Relaxed surfaces of Ta5Ni13Pd2 (I4/m)

Miller indices refer to the conventional cell with roughly a = 8.2 Å, c = 7.5 Å. A slab's termination, or an adsorbate's site, needn't be the most stable one. Unless it was free, the lattice is the bulk crystal's, which may come from another functional.

A (001) slab with Ni5Pd20Ta5 beyond the crystal's formula (Ni31Pd24Ta15), relaxed in r2SCAN:
70
Lattice="8.1266 0 0 0 8.1266 0 0 0 26.2254" pbc="T T F"
Pd 4.063 0 7.427
Pd 6.498 0.804 7.384
Pd 0.804 1.629 7.384
Pd 3.25 2.438 7.395
Pd 5.689 3.25 7.395
Pd 0 4.063 7.427
Pd 2.438 4.876 7.395
Pd 4.876 5.689 7.395
Pd 7.323 6.498 7.384
Pd 1.629 7.323 7.384
Ni 4.884 1.647 9.315
Ni 1.647 3.243 9.315
Ni 6.48 4.884 9.315
Ni 3.243 6.48 9.315
Ni 0 0 9.373
Ta 2.397 0.832 9.354
Ta 7.295 2.397 9.354
Ta 4.063 4.063 9.385
Ta 0.832 5.73 9.354
Ta 5.73 7.295 9.354
Pd 4.063 0 11.238
Ni 6.538 0.834 11.226
Ni 0.834 1.588 11.226
Ni 3.235 2.473 11.222
Ni 5.654 3.235 11.222
Pd 0 4.063 11.238
Ni 2.473 4.892 11.222
Ni 4.892 5.654 11.222
Ni 7.293 6.538 11.226
Ni 1.588 7.293 11.226
Ta 0 0 13.113
Ni 2.391 0.824 13.113
Ta 4.905 1.687 13.113
Ni 7.303 2.391 13.113
Ta 1.687 3.221 13.113
Ni 4.063 4.063 13.113
Ta 6.439 4.905 13.113
Ni 0.824 5.736 13.113
Ta 3.221 6.439 13.113
Ni 5.736 7.303 13.113
Pd 4.063 0 14.987
Ni 6.538 0.834 15
Ni 0.834 1.588 15
Ni 3.235 2.473 15.003
Ni 5.654 3.235 15.003
Pd 0 4.063 14.987
Ni 2.473 4.892 15.003
Ni 4.892 5.654 15.003
Ni 7.293 6.538 15
Ni 1.588 7.293 15
Ta 4.063 4.063 16.84
Ni 0 0 16.852
Ta 2.397 0.832 16.872
Ni 4.884 1.647 16.911
Ta 7.295 2.397 16.872
Ni 1.647 3.243 16.911
Ni 6.48 4.884 16.911
Ta 0.832 5.73 16.872
Ni 3.243 6.48 16.911
Ta 5.73 7.295 16.872
Pd 4.063 0 18.798
Pd 6.498 0.804 18.841
Pd 0.804 1.629 18.841
Pd 3.25 2.438 18.83
Pd 5.689 3.25 18.83
Pd 0 4.063 18.798
Pd 2.438 4.876 18.83
Pd 4.876 5.689 18.83
Pd 7.323 6.498 18.841
Pd 1.629 7.323 18.841

A (001) slab with Ni8Pd2 beyond the crystal's formula (Ni47Pd8Ta15), relaxed in r2SCAN:
70
Lattice="8.1266 0 0 0 8.1266 0 0 0 26.2254" pbc="T T F"
Pd 4.063 0 7.432
Pd 0 4.063 7.432
Ni 6.552 0.824 7.616
Ni 0.824 1.575 7.616
Ni 3.225 2.493 7.622
Ni 5.634 3.225 7.622
Ni 2.493 4.902 7.622
Ni 4.902 5.634 7.622
Ni 7.303 6.552 7.616
Ni 1.575 7.303 7.616
Ni 0 0 9.32
Ta 2.395 0.835 9.345
Ni 4.879 1.64 9.261
Ta 7.291 2.395 9.345
Ni 1.64 3.247 9.261
Ni 6.487 4.879 9.261
Ta 0.835 5.731 9.345
Ni 3.247 6.487 9.261
Ta 5.731 7.291 9.345
Ta 4.063 4.063 9.392
Pd 4.063 0 11.232
Ni 6.539 0.831 11.235
Ni 0.831 1.587 11.235
Ni 3.228 2.472 11.236
Ni 5.655 3.228 11.236
Pd 0 4.063 11.232
Ni 2.472 4.899 11.236
Ni 4.899 5.655 11.236
Ni 7.296 6.539 11.235
Ni 1.587 7.296 11.235
Ta 0 0 13.113
Ni 2.394 0.823 13.113
Ta 4.904 1.683 13.113
Ni 7.304 2.394 13.113
Ta 1.683 3.223 13.113
Ni 4.063 4.063 13.113
Ta 6.444 4.904 13.113
Ni 0.823 5.732 13.113
Ta 3.223 6.444 13.113
Ni 5.732 7.304 13.113
Pd 4.063 0 14.993
Ni 6.539 0.831 14.99
Ni 0.831 1.587 14.99
Ni 3.228 2.472 14.989
Ni 5.655 3.228 14.989
Pd 0 4.063 14.993
Ni 2.472 4.899 14.989
Ni 4.899 5.655 14.989
Ni 7.296 6.539 14.99
Ni 1.587 7.296 14.99
Ta 4.063 4.063 16.834
Ni 0 0 16.906
Ta 2.395 0.835 16.881
Ta 7.291 2.395 16.881
Ta 0.835 5.731 16.881
Ta 5.731 7.291 16.881
Ni 4.879 1.64 16.965
Ni 1.64 3.247 16.965
Ni 6.487 4.879 16.965
Ni 3.247 6.487 16.965
Ni 6.552 0.824 18.609
Ni 0.824 1.575 18.609
Ni 3.225 2.493 18.603
Ni 5.634 3.225 18.603
Ni 2.493 4.902 18.603
Ni 4.902 5.634 18.603
Ni 7.303 6.552 18.609
Ni 1.575 7.303 18.609
Pd 4.063 0 18.793
Pd 0 4.063 18.793

A (001) slab with Ni5Pd12Ta5 beyond the crystal's formula (Ni31Pd16Ta15), relaxed in r2SCAN:
62
Lattice="8.1266 0 0 0 8.1266 0 0 0 26.2254" pbc="T T F"
Pd 6.492 1.007 7.424
Pd 1.007 1.635 7.424
Pd 7.12 6.492 7.424
Pd 1.635 7.12 7.424
Pd 4.063 0 7.52
Pd 0 4.063 7.52
Ni 0 0 9.332
Ni 4.864 1.729 9.34
Ni 1.729 3.262 9.34
Ta 4.063 4.063 9.341
Ni 6.397 4.864 9.34
Ni 3.262 6.397 9.34
Ta 2.422 0.822 9.351
Ta 7.305 2.422 9.351
Ta 0.822 5.705 9.351
Ta 5.705 7.305 9.351
Pd 4.063 0 11.248
Ni 6.541 0.833 11.215
Ni 0.833 1.586 11.215
Ni 3.251 2.484 11.204
Ni 5.643 3.251 11.204
Pd 0 4.063 11.248
Ni 2.484 4.876 11.204
Ni 4.876 5.643 11.204
Ni 7.293 6.541 11.215
Ni 1.586 7.293 11.215
Ta 0 0 13.113
Ni 2.389 0.829 13.113
Ta 4.913 1.696 13.113
Ni 7.298 2.389 13.113
Ta 1.696 3.214 13.113
Ni 4.063 4.063 13.113
Ta 6.431 4.913 13.113
Ni 0.829 5.738 13.113
Ta 3.214 6.431 13.113
Ni 5.738 7.298 13.113
Pd 4.063 0 14.978
Ni 6.541 0.833 15.011
Ni 0.833 1.586 15.011
Ni 3.251 2.484 15.022
Ni 5.643 3.251 15.022
Pd 0 4.063 14.978
Ni 2.484 4.876 15.022
Ni 4.876 5.643 15.022
Ni 7.293 6.541 15.011
Ni 1.586 7.293 15.011
Ni 0 0 16.893
Ta 2.422 0.822 16.875
Ni 4.864 1.729 16.885
Ta 7.305 2.422 16.875
Ni 1.729 3.262 16.885
Ta 4.063 4.063 16.885
Ni 6.397 4.864 16.885
Ta 0.822 5.705 16.875
Ni 3.262 6.397 16.885
Ta 5.705 7.305 16.875
Pd 4.063 0 18.705
Pd 0 4.063 18.705
Pd 6.492 1.007 18.802
Pd 1.007 1.635 18.802
Pd 7.12 6.492 18.802
Pd 1.635 7.12 18.802
